Relaxed structures from a DFT study of Si on N's site in ScAl7N8 (Cm)

They can include metastable forms and reference structures, such as a clean host or a free molecule. Learned potentials proposed many of the starting structures, and made any amorphous part.

A periodic cell (Al28N31Sc4Si, charge +5), relaxed in r2SCAN:
64
Lattice="-5.0116 6.3218 5.4805 5.0116 6.3218 -5.4805 -5.0257 6.3218 -5.484" pbc="T T T"
Al 0.046 11.157 -8.258
N -0.638 9.571 -7.553
Al -2.509 9.531 -7.361
Al -2.459 12.692 -7.272
N -0.536 12.688 -7.3
Sc -0.138 9.636 -5.593
N -2.501 6.324 -5.48
Al -0.5 6.313 -5.474
Al -4.923 9.499 -5.508
N -2.982 9.485 -5.464
N -3.006 12.713 -5.468
N 2.275 6.422 -5.421
N 1.942 9.513 -5.448
N -3.122 15.959 -5.436
Si 4.041 6.647 -5.333
Al -2.522 11.149 -4.553
N -5.597 17.622 -4.622
N -0.356 7.885 -4.47
Al -2.407 7.956 -4.499
Al 1.734 7.954 -4.499
N -5.636 10.858 -4.471
N -0.658 11.256 -4.518
Al -2.491 14.26 -4.527
N -5.652 14.286 -4.447
Al -0.126 11.107 -2.833
N -3.072 4.759 -2.665
N 1.952 4.812 -2.679
Al -4.942 7.899 -2.665
N -3.06 7.942 -2.736
N 1.887 7.925 -2.658
Al -4.956 11.02 -2.746
N -3.058 11.082 -2.725
Al -4.922 14.314 -2.748
N -3.045 14.297 -2.715
Al 0.075 4.797 -2.649
Al -0.013 7.925 -2.586
N -5.631 9.458 -1.955
Al -7.276 12.797 -2.004
N -0.65 6.349 -1.892
Al -7.496 9.464 -1.855
N -5.421 12.673 -1.878
Al -2.614 12.689 -1.881
Al -2.451 3.187 -1.752
N -0.532 3.189 -1.772
Al -2.516 6.34 -1.786
Al -2.457 9.534 -1.831
N -0.543 9.581 -1.787
N -0.6 12.684 -1.636
Sc -9.026 11.496 -0.629
Al -4.99 6.396 0.039
Sc -4.942 9.461 0.003
N -2.847 9.521 0.023
N -3.048 6.333 0.057
Sc -0.046 6.289 0.051
Al -0.268 9.431 0.089
Al -2.505 4.715 0.96
Al -2.499 7.91 0.966
N -5.442 11.119 1.041
Al -2.561 11.076 1.014
N -5.61 7.856 1.05
Al -7.274 10.997 1.175
Al -4.991 7.93 2.821
N -3.093 7.944 2.762
N -3.142 4.84 2.858

A periodic cell (Al28N31Sc4Si, charge +4, atomic moments summing to 0.5 μB), relaxed in r2SCAN:
64
Lattice="-5.0116 6.3218 5.4805 5.0116 6.3218 -5.4805 -5.0257 6.3218 -5.484" pbc="T T T"
Al 0.061 11.029 -8.256
Al -2.42 9.466 -7.458
N -0.581 9.472 -7.508
Al -2.474 12.609 -7.288
N -0.525 12.59 -7.279
Al -2.693 15.781 -7.285
Al -4.611 9.655 -5.76
N -3.004 6.37 -5.464
N -2.789 9.504 -5.505
N 1.971 9.479 -5.476
Sc -0.169 9.558 -5.54
N -2.998 12.616 -5.461
N -3.019 15.809 -5.452
Sc -5.077 12.611 -5.423
Al -4.979 15.839 -5.438
N -0.386 7.787 -4.493
Al -2.357 7.861 -4.545
Al 1.805 7.853 -4.513
N -5.64 10.713 -4.501
Al -2.387 11.138 -4.497
Al -2.486 14.203 -4.531
N -5.604 14.324 -4.525
N -5.592 17.376 -4.539
N -0.526 11.208 -4.432
Si -6.088 9.052 -3.956
Al 0.051 4.756 -2.794
Al -4.958 14.227 -2.766
N -3.058 4.715 -2.72
N 1.951 4.74 -2.746
N -2.914 7.885 -2.712
N -3.053 11.046 -2.722
Al -4.911 11.085 -2.72
Al 0.035 11.105 -2.66
N -3.062 14.217 -2.723
N 1.849 7.849 -2.638
Al -0.055 7.868 -2.617
Al -4.707 7.746 -2.461
N -5.68 9.356 -2.192
N -0.501 3.15 -1.853
N -0.584 6.257 -1.882
N -5.567 12.605 -1.869
N -0.594 12.673 -1.855
Al -2.445 3.136 -1.831
Al -2.433 6.238 -1.819
Al -2.388 9.512 -1.791
N -0.503 9.502 -1.791
Al -7.498 12.65 -1.826
Al -2.486 12.659 -1.83
Sc -5.113 9.488 -0.053
N -3.012 6.333 0.003
N -3.021 9.484 -0.022
Al -5.021 12.563 -0.045
N -3.065 12.61 -0.008
Sc -0.102 0.187 0.093
Al -4.965 6.337 0.065
Al -2.665 4.759 0.936
Al -2.471 7.938 0.923
Al -2.472 11.044 0.918
Al -7.523 11.093 0.944
N -5.602 7.831 0.968
N -5.635 11.14 0.956
Al -4.961 7.875 2.722
N -3.064 7.88 2.731
N -3.069 4.743 2.773

A periodic cell (Al28N31Sc4Si, charge +5), relaxed in r2SCAN:
64
Lattice="-5.0116 6.3218 5.4805 5.0116 6.3218 -5.4805 -5.0257 6.3218 -5.484" pbc="T T T"
Al 0.008 11.051 -8.173
N -0.636 9.477 -7.372
Al -2.519 9.462 -7.304
Al -2.434 12.649 -7.256
N -0.537 12.649 -7.269
Sc -4.97 6.326 -5.483
N -2.82 6.326 -5.467
N -3.133 9.387 -5.494
N -3.132 15.91 -5.493
Al -0.656 6.326 -5.441
Sc -0.03 9.516 -5.437
N 2.049 9.493 -5.445
N -2.945 12.648 -5.32
Al -2.721 10.893 -4.619
Al -2.723 14.404 -4.616
N -5.618 7.948 -4.477
Al -2.521 7.927 -4.462
N -0.626 7.861 -4.458
N -5.567 10.955 -4.455
N -5.567 14.343 -4.454
N -5.619 17.35 -4.477
Al 2.59 8.075 -4.399
N -0.724 11.222 -4.413
Al -1.622 12.648 -3.619
N -3.11 4.703 -2.685
Al 0.011 4.782 -2.705
N 1.928 4.766 -2.669
Al -5.003 7.926 -2.694
Al 0.011 7.87 -2.705
N 1.927 7.887 -2.668
N -3.11 7.952 -2.685
Al 0.058 10.969 -2.673
Al -5.024 11.07 -2.68
Al -5.025 14.228 -2.678
N -3.039 11.212 -2.65
N -3.039 14.085 -2.649
N -0.64 6.327 -1.917
N -5.647 9.499 -1.891
Al -7.508 12.648 -1.889
N -0.773 12.649 -1.949
Al -2.447 3.169 -1.778
N -0.556 3.187 -1.795
Al -2.514 6.327 -1.838
Al -7.53 9.513 -1.824
Al -2.446 9.485 -1.778
N -0.556 9.466 -1.794
N -5.599 12.648 -1.821
Si -2.654 12.649 -1.492
Al -0.043 3.137 0.032
Al -4.909 6.328 -0.032
N -3.01 6.327 0.036
Sc -0.054 6.327 0.019
Sc -5.044 9.459 0.044
N -2.962 9.483 0.036
Al -0.042 9.517 0.032
Al -2.439 4.744 0.962
Al -2.439 7.909 0.962
Al -7.531 11.048 1.019
N -5.637 11.114 1.022
N -5.735 7.752 1.068
Al -2.421 10.897 1.084
N -3.101 4.757 2.754
N -3.101 7.896 2.754
Al -4.955 8.005 2.808

A periodic cell (Al56N63Sc8Si, charge -1), relaxed in r2SCAN:
128
Lattice="-10.0372 -6.3218 -0.0035 10.0372 -6.3218 0.0035 0.0141 -6.3218 10.9645" pbc="T T T"
N -2.945 -9.598 0.015
Al 0.03 -9.514 0.018
N 1.947 -9.488 0
Sc -5.018 -9.437 0.025
Al -5.393 -6.322 0.038
Si -3.08 -6.322 0.009
Sc -0.312 -6.322 0.003
N 1.933 -6.322 0.004
Al 5.005 -6.321 0.034
N 6.966 -6.322 0.018
Sc -5.018 -3.207 0.025
N 1.946 -3.156 0
Al 0.03 -3.13 0.018
N -2.945 -3.046 0.016
Al 2.477 -7.872 0.93
Al 2.477 -4.771 0.93
Al -2.478 -11.111 0.954
N -0.586 -11.005 1.001
Al 2.45 -11.039 0.983
N -0.497 -8.094 1.05
Al -7.587 -7.927 0.979
Al 7.56 -7.854 0.958
N 4.385 -7.821 0.976
N 4.385 -4.822 0.976
N -0.586 -1.638 1.001
Al -2.365 -8.158 1.092
N -5.758 -7.856 1.057
N -5.758 -4.788 1.057
Al -2.365 -4.486 1.092
N -0.497 -4.55 1.05
Al 5.013 -7.886 2.737
Al 5.014 -4.757 2.737
N -3.102 -11.088 2.761
Al -0.006 -11.05 2.773
N 1.886 -11.047 2.798
N -8.152 -7.918 2.794
Al -5.007 -7.887 2.754
N -3.102 -7.95 2.84
Al 0.054 -7.935 2.785
N 1.946 -7.919 2.782
N 6.935 -7.878 2.765
Al 10.032 -7.915 2.776
Al -5.007 -4.756 2.754
N -3.101 -4.694 2.84
Al 0.054 -4.708 2.786
N 1.946 -4.724 2.782
N 4.381 -6.322 3.549
N -0.655 -9.493 3.573
N -5.658 -6.322 3.557
Al -2.457 -6.322 3.641
N -0.654 -3.15 3.573
Al -2.464 -12.644 3.66
N -0.554 -12.643 3.674
Al 2.492 -12.643 3.65
Al -7.462 -9.481 3.665
N -5.557 -9.488 3.674
Al -2.537 -9.512 3.69
Al 2.575 -9.484 3.668
N 4.48 -9.477 3.677
Al 7.501 -9.453 3.694
N -0.532 -6.322 3.662
Al 2.503 -6.321 3.651
N -2.959 -12.644 5.473
Al 0.031 -12.644 5.509
N 1.986 -12.644 5.509
Sc 5.01 -12.643 5.492
N -7.967 -9.481 5.486
Al -5.004 -9.488 5.518
N -3.06 -9.482 5.506
Sc 0.004 -9.473 5.484
N 2.07 -9.484 5.489
Al 5.033 -9.477 5.521
N 6.977 -9.485 5.509
N -2.963 -6.322 5.48
Al 0.006 -6.322 5.513
N 1.964 -6.322 5.504
Sc 5.003 -6.322 5.486
Sc 0.004 -3.171 5.484
Al -2.465 -14.234 6.378
Al 2.561 -14.24 6.433
N -0.581 -14.144 6.445
Al -7.499 -11.051 6.429
Al -2.465 -11.054 6.378
N -0.581 -11.144 6.445
Al 7.544 -11.078 6.433
Al 2.561 -11.047 6.433
Al -2.493 -7.888 6.43
Al 2.539 -7.914 6.432
N -5.624 -10.974 6.469
N 4.438 -10.967 6.484
N -5.599 -7.997 6.48
N 4.414 -7.991 6.473
N -0.611 -7.809 6.468
N -0.611 -4.835 6.467
N -3.084 -14.274 8.138
N -3.084 -11.015 8.138
Al -4.992 -14.222 8.23
Al 0.073 -14.23 8.202
N 1.965 -14.231 8.234
N -8.145 -11.063 8.224
Al -4.992 -11.065 8.23
Al 0.072 -11.059 8.202
N 1.965 -11.056 8.234
N 6.944 -11.051 8.246
N -3.094 -7.915 8.243
Al -0.008 -7.892 8.225
N 1.892 -7.904 8.227
Al -0.008 -4.753 8.225
Al 5.034 -11.041 8.254
Al -5.004 -7.925 8.251
Al -2.389 -12.644 8.839
N -0.514 -12.645 8.908
N -5.637 -9.503 9.047
N -0.647 -6.322 9.025
Al -2.453 -15.789 9.148
N -0.536 -15.798 9.139
Al 2.515 -15.818 9.13
Al -7.538 -12.644 9.087
N -5.671 -12.644 9.076
Al 7.502 -12.644 9.131
Al -2.453 -9.499 9.148
N -0.537 -9.49 9.139
Al 2.515 -9.47 9.13
N 4.401 -9.462 9.051
Al 2.521 -12.644 9.171
N 4.463 -12.644 9.157
Sc 0.01 -6.322 10.95
N -7.952 -12.644 10.96

A periodic cell (Al56N63Sc8Si, charge +1, atomic moments summing to 1 μB), relaxed in r2SCAN:
128
Lattice="-10.0372 -6.3218 -0.0035 10.0372 -6.3218 0.0035 0.0141 -6.3218 10.9645" pbc="T T T"
Sc -5.01 -9.463 0.006
N -2.923 -9.528 0.022
Al 0.045 -9.508 0.009
N 1.964 -9.477 0.002
Si -3.224 -6.319 0.025
Sc -0.116 -6.32 0.021
N 1.991 -6.322 0.003
Al 5.026 -6.322 0.029
N 6.981 -6.322 0.017
Sc -5.009 -3.181 0.007
N 1.964 -3.167 0.002
N -2.922 -3.117 0.024
Al 0.045 -3.134 0.01
Al -2.461 -11.104 0.947
Al 2.524 -7.878 0.942
Al 2.523 -4.765 0.942
N -0.566 -11.002 0.982
Al 2.481 -11.002 0.994
N -0.488 -8.057 1.036
Al -7.558 -7.964 0.991
N -5.697 -7.851 1.028
Al 7.576 -7.862 0.951
N 4.416 -7.819 0.976
N -5.695 -4.795 1.027
N 4.415 -4.824 0.976
N -0.485 -4.584 1.037
N -0.566 -1.64 0.983
Al -2.313 -8.179 1.162
Al -2.312 -4.469 1.163
Al 5.034 -7.886 2.741
Al 5.033 -4.757 2.741
N -3.084 -11.079 2.754
Al 0.006 -11.049 2.766
N 1.905 -11.046 2.783
Al -10.032 -7.915 2.763
N -8.133 -7.919 2.78
Al -5.001 -7.884 2.758
N -3.091 -7.928 2.839
Al 0.078 -7.927 2.797
N 1.962 -7.919 2.775
N 6.954 -7.885 2.758
Al -4.999 -4.759 2.758
N -3.09 -4.714 2.841
Al 0.078 -4.714 2.798
N 1.963 -4.724 2.775
N -5.654 -6.321 3.545
N 4.396 -6.322 3.542
N -0.647 -9.486 3.557
N -0.646 -3.156 3.559
Al -2.454 -12.643 3.658
N -0.541 -12.643 3.67
Al 2.497 -12.643 3.651
Al -7.454 -9.481 3.669
N -5.546 -9.481 3.663
Al -2.528 -9.514 3.698
Al 2.583 -9.484 3.672
N 4.491 -9.483 3.665
Al 7.51 -9.451 3.701
Al -2.438 -6.321 3.679
N -0.52 -6.321 3.665
Al 2.52 -6.322 3.652
N -2.962 -12.644 5.474
Al 0.031 -12.643 5.511
N 1.983 -12.643 5.503
Sc 5.003 -12.643 5.491
N -7.977 -9.472 5.479
Al -5.005 -9.478 5.511
N -3.055 -9.477 5.509
Sc -0.005 -9.482 5.488
N 2.06 -9.493 5.482
Al 5.033 -9.487 5.513
N 6.981 -9.489 5.511
Sc 10.033 -9.483 5.492
N -2.966 -6.322 5.492
Al 0.019 -6.322 5.52
N 1.972 -6.322 5.5
Sc 4.998 -6.322 5.481
Al -2.472 -14.235 6.373
Al 2.553 -14.234 6.433
Al -2.473 -11.054 6.375
Al 2.553 -11.052 6.433
Al 7.55 -11.08 6.438
Al -7.5 -11.041 6.41
Al -2.487 -7.885 6.435
Al 2.537 -7.925 6.413
N -0.591 -14.132 6.466
N -0.592 -11.155 6.467
N -5.625 -10.964 6.452
N 4.433 -10.97 6.483
N -5.604 -7.994 6.48
N 4.412 -8.001 6.455
N -0.607 -7.81 6.467
N -0.607 -4.833 6.467
N -3.101 -14.278 8.154
Al 0.051 -14.221 8.219
N 1.944 -14.213 8.24
Al 0.05 -11.067 8.219
N 1.944 -11.074 8.24
Al 10.032 -11.069 8.224
N -8.147 -11.048 8.21
Al -5.017 -11.046 8.206
N -3.101 -11.013 8.158
Al 5.042 -11.046 8.245
Al -4.994 -7.92 8.242
Al -0.006 -7.897 8.221
N 1.89 -7.917 8.213
Al 5.02 -7.92 8.209
N 6.955 -11.05 8.256
N -3.082 -7.917 8.253
Al -2.453 -12.647 8.786
Al -7.553 -12.644 9.007
N -5.683 -12.644 9.02
N -0.605 -12.644 8.991
N -5.642 -9.493 9.041
N 4.395 -9.472 9.044
N -0.618 -6.322 9.045
Al -2.44 -15.798 9.138
N -0.532 -15.795 9.145
Al 2.51 -15.805 9.119
Al 7.525 -12.644 9.136
Al -2.44 -9.49 9.139
N -0.532 -9.492 9.145
Al 2.51 -9.482 9.119
Al 2.56 -12.644 9.152
N 4.481 -12.644 9.154
Sc -9.953 -12.643 10.947
N -7.818 -12.644 10.941
Al -5.675 -12.646 10.925

A periodic cell (Al56N63Sc8Si, charge +3, atomic moments summing to 1 μB), relaxed in r2SCAN:
128
Lattice="-10.0372 -6.3218 -0.0035 10.0372 -6.3218 0.0035 0.0141 -6.3218 10.9645" pbc="T T T"
N -2.866 -9.523 0.026
N -7.886 -6.303 0
Sc 0.007 -6.28 0.024
N 2.074 -6.322 0.008
Al 5.076 -6.317 0.024
N 7.078 -6.285 0.019
Sc -5.006 -3.22 0.02
Al 0.058 -3.152 0.003
N 1.957 -3.192 0
N -2.93 -3.053 0.026
Si -3.52 -6.057 0.245
Al 2.587 -7.871 0.949
N -4.936 -5.167 0.85
Al -2.389 -11.071 0.958
N -0.337 -10.984 0.974
Al 1.837 -10.998 0.963
Al -7.615 -8.041 1.043
N -0.567 -7.968 1.009
N -5.758 -7.9 1.022
N 4.475 -7.833 0.97
Al 7.577 -7.831 0.977
Al 2.579 -4.764 0.951
N 4.465 -4.828 0.978
N -0.472 -4.595 1.044
N -0.56 -1.678 1.014
Al -2.392 -8.11 1.121
Al -2.238 -4.294 1.219
Al -4.965 -11.084 2.738
N -3.027 -11.071 2.748
Al 5.073 -7.89 2.742
Al 0.013 -14.235 2.801
N 1.917 -11.051 2.8
N -8.133 -7.928 2.815
Al -5.023 -7.899 2.756
N -3.104 -7.89 2.821
Al 0.078 -7.911 2.777
N 1.973 -7.923 2.752
N 6.985 -7.879 2.781
Al -4.877 -4.814 2.769
Al 0.104 -4.715 2.818
N 1.989 -4.727 2.771
Al -0.007 -11.047 2.855
N -2.996 -4.699 2.873
N -0.648 -9.461 3.548
N -5.65 -6.316 3.517
N 4.425 -6.331 3.536
N 4.523 -9.525 3.599
Al 2.542 -6.327 3.648
N -0.618 -3.156 3.579
Al -2.446 -12.635 3.693
N -0.536 -12.64 3.697
Al 2.511 -12.648 3.661
Al -7.438 -9.495 3.692
N -5.526 -9.495 3.672
Al -2.527 -9.488 3.697
Al 2.611 -9.485 3.654
Al -2.39 -6.314 3.703
N -0.486 -6.324 3.669
Al 7.55 -9.427 3.755
Sc 0.011 -15.782 5.511
Sc 5.01 -12.652 5.483
N -2.967 -12.628 5.5
Al 0.042 -12.634 5.54
N 1.994 -12.642 5.506
N -7.962 -9.47 5.492
Al -4.992 -9.48 5.527
N -3.045 -9.474 5.515
Sc 0.009 -9.479 5.484
N 2.082 -9.495 5.463
Al 5.046 -9.496 5.505
N 6.989 -9.463 5.544
N -2.959 -6.314 5.494
Al 0.048 -6.316 5.518
N 2.001 -6.32 5.5
Sc 4.997 -6.318 5.489
Al -2.476 -14.202 6.423
Al 2.565 -14.229 6.439
Al 2.564 -11.052 6.431
Al 7.565 -11.071 6.434
Al -7.486 -11.035 6.407
Al -2.471 -11.05 6.408
Al -2.476 -7.879 6.43
Al 2.552 -7.932 6.398
N -0.594 -7.809 6.448
N -0.596 -14.109 6.492
N -0.588 -11.142 6.486
N -5.612 -10.965 6.479
N 4.445 -10.977 6.474
N -5.594 -7.994 6.49
N 4.428 -8.01 6.455
N -0.591 -4.826 6.454
N -3.109 -14.23 8.236
Al 0.052 -14.185 8.229
N 1.95 -14.194 8.25
Al 0.051 -11.065 8.232
N 1.949 -11.081 8.243
Al 10.039 -11.052 8.206
N -8.138 -11.032 8.211
Al -5.02 -11.043 8.23
N -3.107 -11.008 8.219
Al 5.058 -11.044 8.233
N 6.968 -11.032 8.25
Al -4.975 -7.918 8.244
N -3.069 -7.909 8.247
Al 0 -7.908 8.19
N 1.898 -7.924 8.207
Al 5.015 -7.93 8.217
Al -2.468 -12.614 8.9
Al -7.58 -12.638 8.952
N 4.4 -9.482 9.05
N -0.612 -6.32 8.989
Al -2.434 -15.791 9.128
N -0.53 -15.777 9.121
Al 2.52 -15.784 9.111
N -5.681 -12.66 9.08
N -0.629 -12.628 9.055
Al 2.609 -12.637 9.146
Al 7.531 -12.63 9.103
N -5.631 -9.487 9.072
Al -2.431 -9.458 9.148
Al 2.519 -9.494 9.118
N 4.526 -12.641 9.157
N -0.525 -9.48 9.152
Al 0 -15.72 10.924
Al -5.957 -12.73 10.935
Sc -0.025 -6.408 10.891
Sc -4.965 -15.794 10.962
N 1.978 -15.764 10.963

A periodic cell (Al56N63Sc8Si, atomic moments summing to 0.5 μB), relaxed in r2SCAN:
128
Lattice="-10.0372 -6.3218 -0.0035 10.0372 -6.3218 0.0035 0.0141 -6.3218 10.9645" pbc="T T T"
N -2.937 -9.599 0.002
Al 0.043 -9.519 0.01
Sc -5.016 -9.446 0.016
Al -5.535 -6.306 0.006
Sc -0.21 -6.32 0.029
N 1.958 -6.32 0.009
Al 5.013 -6.321 0.031
N 6.966 -6.321 0.014
Sc -5.011 -3.2 0.024
N 1.956 -3.155 0
Al 0.04 -3.126 0.018
N -2.931 -3.045 0.013
Si -3.178 -6.297 0.057
Al -2.469 -11.118 0.947
Al 2.498 -7.878 0.936
Al 2.496 -4.762 0.936
N -0.575 -11.008 0.994
Al 2.451 -11.018 0.996
N -0.482 -8.086 1.039
Al -7.575 -7.939 0.986
N -5.737 -7.853 1.043
N 4.398 -7.819 0.977
Al 7.571 -7.844 0.954
N 4.396 -4.821 0.975
N -0.49 -4.554 1.047
N -0.572 -1.631 0.996
Al -2.325 -8.19 1.059
N -5.756 -4.771 1.056
Al -2.344 -4.45 1.105
Al -5.007 -7.881 2.747
Al 5.022 -7.885 2.74
Al 5.021 -4.755 2.738
Al -0.001 -14.231 2.774
N -3.095 -11.083 2.755
Al -0.006 -11.051 2.772
N 1.885 -11.046 2.801
N -8.144 -7.916 2.792
N -3.092 -7.925 2.789
Al 0.064 -7.935 2.789
N 1.954 -7.919 2.78
N 6.943 -7.874 2.762
Al -5.01 -4.751 2.754
N -3.097 -4.699 2.83
Al 0.065 -4.703 2.792
N 1.955 -4.721 2.782
N 4.388 -6.319 3.545
N -0.656 -9.488 3.567
N -5.657 -6.319 3.551
Al -2.445 -6.317 3.642
N -0.65 -3.147 3.572
Al -2.464 -12.639 3.665
N -0.554 -12.641 3.683
Al 2.492 -12.642 3.654
Al -7.455 -9.478 3.668
N -5.547 -9.479 3.669
Al -2.536 -9.505 3.676
Al 2.577 -9.484 3.673
N 4.484 -9.477 3.676
Al 7.504 -9.448 3.692
N -0.524 -6.32 3.657
Al 2.51 -6.32 3.651
N -2.966 -12.645 5.482
Al 0.027 -12.644 5.518
N 1.98 -12.645 5.511
Sc 5.005 -12.644 5.488
N -7.97 -9.478 5.484
Al -5.005 -9.483 5.515
N -3.056 -9.48 5.503
Sc -0.007 -9.482 5.488
N 2.058 -9.488 5.488
Al 5.03 -9.485 5.519
N 6.977 -9.491 5.508
Sc 10.04 -9.488 5.493
N -2.965 -6.326 5.471
Al 0.015 -6.323 5.511
N 1.971 -6.322 5.503
Sc 4.995 -6.324 5.484
Al -2.474 -14.24 6.374
Al 2.556 -14.238 6.435
Al -2.477 -11.058 6.389
Al 7.547 -11.085 6.428
Al -7.497 -11.046 6.421
Al 2.551 -11.049 6.434
Al -2.49 -7.886 6.427
Al 2.534 -7.921 6.424
N -0.591 -14.139 6.463
N -0.596 -11.152 6.467
N -5.619 -10.969 6.465
N 4.43 -10.972 6.483
N -5.603 -7.996 6.481
N 4.41 -7.999 6.465
N -0.608 -7.809 6.464
N -0.61 -4.837 6.463
N -3.098 -14.288 8.153
Al 0.06 -14.23 8.216
N 1.951 -14.221 8.24
N -8.146 -11.057 8.217
Al -5.01 -11.062 8.226
Al 0.056 -11.063 8.218
N 1.949 -11.07 8.24
N 6.946 -11.061 8.24
N -3.091 -11.037 8.187
Al 5.035 -11.046 8.248
Al -5.001 -7.925 8.248
N -3.091 -7.919 8.239
Al -0.008 -7.895 8.221
N 1.889 -7.911 8.222
Al 5.023 -7.914 8.222
Al -0.006 -4.755 8.219
Al -2.412 -12.682 8.808
N -5.679 -12.648 9.049
N -0.569 -12.648 8.965
N -5.639 -9.502 9.048
N 4.395 -9.471 9.047
N -0.635 -6.324 9.033
Al -2.446 -15.817 9.137
N -0.534 -15.803 9.139
Al 2.514 -15.813 9.126
Al -7.545 -12.645 9.051
Al 7.511 -12.649 9.133
N -0.534 -9.491 9.144
Al 2.51 -9.478 9.126
Al 2.539 -12.644 9.168
N 4.469 -12.645 9.154
Al -2.445 -9.484 9.15
Sc -9.989 -12.642 10.945
N 1.966 -15.805 10.962
N -7.885 -12.641 10.95

A periodic cell (Al56N63Sc8Si, charge +2, atomic moments summing to 0.5 μB), relaxed in r2SCAN:
128
Lattice="-10.0372 -6.3218 -0.0035 10.0372 -6.3218 0.0035 0.0141 -6.3218 10.9645" pbc="T T T"
N -2.924 -9.522 0.019
Al 0.022 -9.466 0.016
N 2.006 -9.48 0.018
Sc -0.044 -6.271 0.044
N 2.035 -6.332 0.01
Al 5.06 -6.329 0.034
N 7.014 -6.285 0.024
Sc -4.945 -3.186 -0.001
Al 0.05 -3.122 0.014
N -2.889 -3.017 0.033
Si -3.514 -6.018 0.244
N -5.172 -5.086 0.879
Al -2.438 -11.071 0.959
N -0.521 -10.983 0.984
Al 2.385 -11.041 0.959
Al -7.598 -8.033 1.038
N -0.578 -7.988 1.004
N -5.751 -7.941 1.043
Al 2.575 -7.873 0.957
N 4.457 -7.844 0.979
Al 7.605 -7.804 0.975
N 4.431 -4.851 0.99
Al 2.545 -4.772 0.959
N -0.531 -1.617 1.004
Al -2.422 -8.107 1.092
N -0.453 -4.558 1.061
Al -2.261 -4.365 1.191
Al 5.074 -7.888 2.746
Al 0.017 -14.216 2.799
N -3.066 -11.065 2.761
N 1.964 -11.058 2.756
Al 0.025 -11.04 2.774
N -8.129 -7.924 2.815
Al -5.014 -7.904 2.761
N -3.097 -7.892 2.817
Al 0.058 -7.909 2.775
N 1.957 -7.922 2.759
N 6.989 -7.86 2.781
Al -4.89 -4.795 2.778
Al 5.049 -4.762 2.751
Al 0.095 -4.695 2.824
N 1.98 -4.725 2.786
N -3.015 -4.672 2.899
N -0.629 -9.473 3.545
N -5.64 -6.32 3.529
N 4.411 -6.335 3.545
N 4.514 -9.512 3.618
N -0.616 -3.132 3.589
Al 2.519 -12.654 3.664
Al -2.436 -12.616 3.686
N -0.519 -12.615 3.691
Al -7.444 -9.49 3.695
N -5.536 -9.492 3.68
Al -2.516 -9.494 3.687
Al 2.604 -9.48 3.66
Al 7.548 -9.414 3.748
Al -2.409 -6.301 3.693
N -0.499 -6.314 3.671
Al 2.531 -6.328 3.653
Sc 0.003 -15.783 5.523
N -2.958 -12.628 5.498
Al 0.041 -12.63 5.535
N 1.995 -12.644 5.507
N -7.971 -9.468 5.497
Al -4.989 -9.48 5.522
N -3.038 -9.473 5.514
Sc -0.004 -9.483 5.488
N 2.067 -9.504 5.465
Al 5.049 -9.497 5.501
N 6.994 -9.461 5.547
Sc -5.024 -6.332 5.486
N -2.958 -6.316 5.496
Al 0.036 -6.316 5.524
N 1.988 -6.323 5.503
Sc 5.004 -6.32 5.488
Al -2.469 -14.203 6.423
Al 2.558 -14.231 6.447
Al -2.47 -11.052 6.414
Al 2.559 -11.057 6.435
Al 7.559 -11.072 6.442
Al -7.491 -11.037 6.406
N 4.418 -8.016 6.436
Al -2.476 -7.877 6.436
Al 2.543 -7.936 6.397
N -0.588 -14.106 6.501
N -0.59 -11.147 6.494
N -5.617 -10.963 6.464
N 4.442 -10.977 6.475
N -5.598 -7.996 6.492
N -0.597 -7.807 6.461
N -0.597 -4.829 6.47
N -3.109 -14.252 8.213
Al 0.03 -11.075 8.245
N 1.933 -11.089 8.245
Al 5.054 -11.053 8.236
Al 10.033 -11.056 8.225
N -8.142 -11.037 8.211
Al -5.023 -11.045 8.215
N -3.111 -11.01 8.219
Al -4.976 -7.917 8.245
Al -0.007 -7.902 8.212
N 1.888 -7.93 8.201
Al 5.017 -7.949 8.192
Al 0.036 -14.192 8.252
N 1.94 -14.202 8.26
N 6.965 -11.041 8.258
N -3.068 -7.906 8.252
Al -7.571 -12.647 8.947
Al -2.524 -12.636 8.927
N -5.694 -12.674 8.997
N 4.384 -9.488 9.034
N -0.605 -6.319 9.038
Al -2.438 -15.797 9.145
Al 2.524 -15.795 9.114
N -0.667 -12.636 9.068
Al 7.534 -12.634 9.135
N -5.63 -9.49 9.061
Al 2.503 -9.497 9.115
N -0.524 -15.786 9.155
Al 2.589 -12.641 9.154
N 4.504 -12.646 9.161
Al -2.425 -9.46 9.155
N -0.524 -9.484 9.154
Al -5.828 -12.833 10.856
N -7.79 -12.658 10.942
Sc -9.965 -12.641 10.935
N 1.971 -9.506 10.96
Sc 5.04 -9.505 10.96
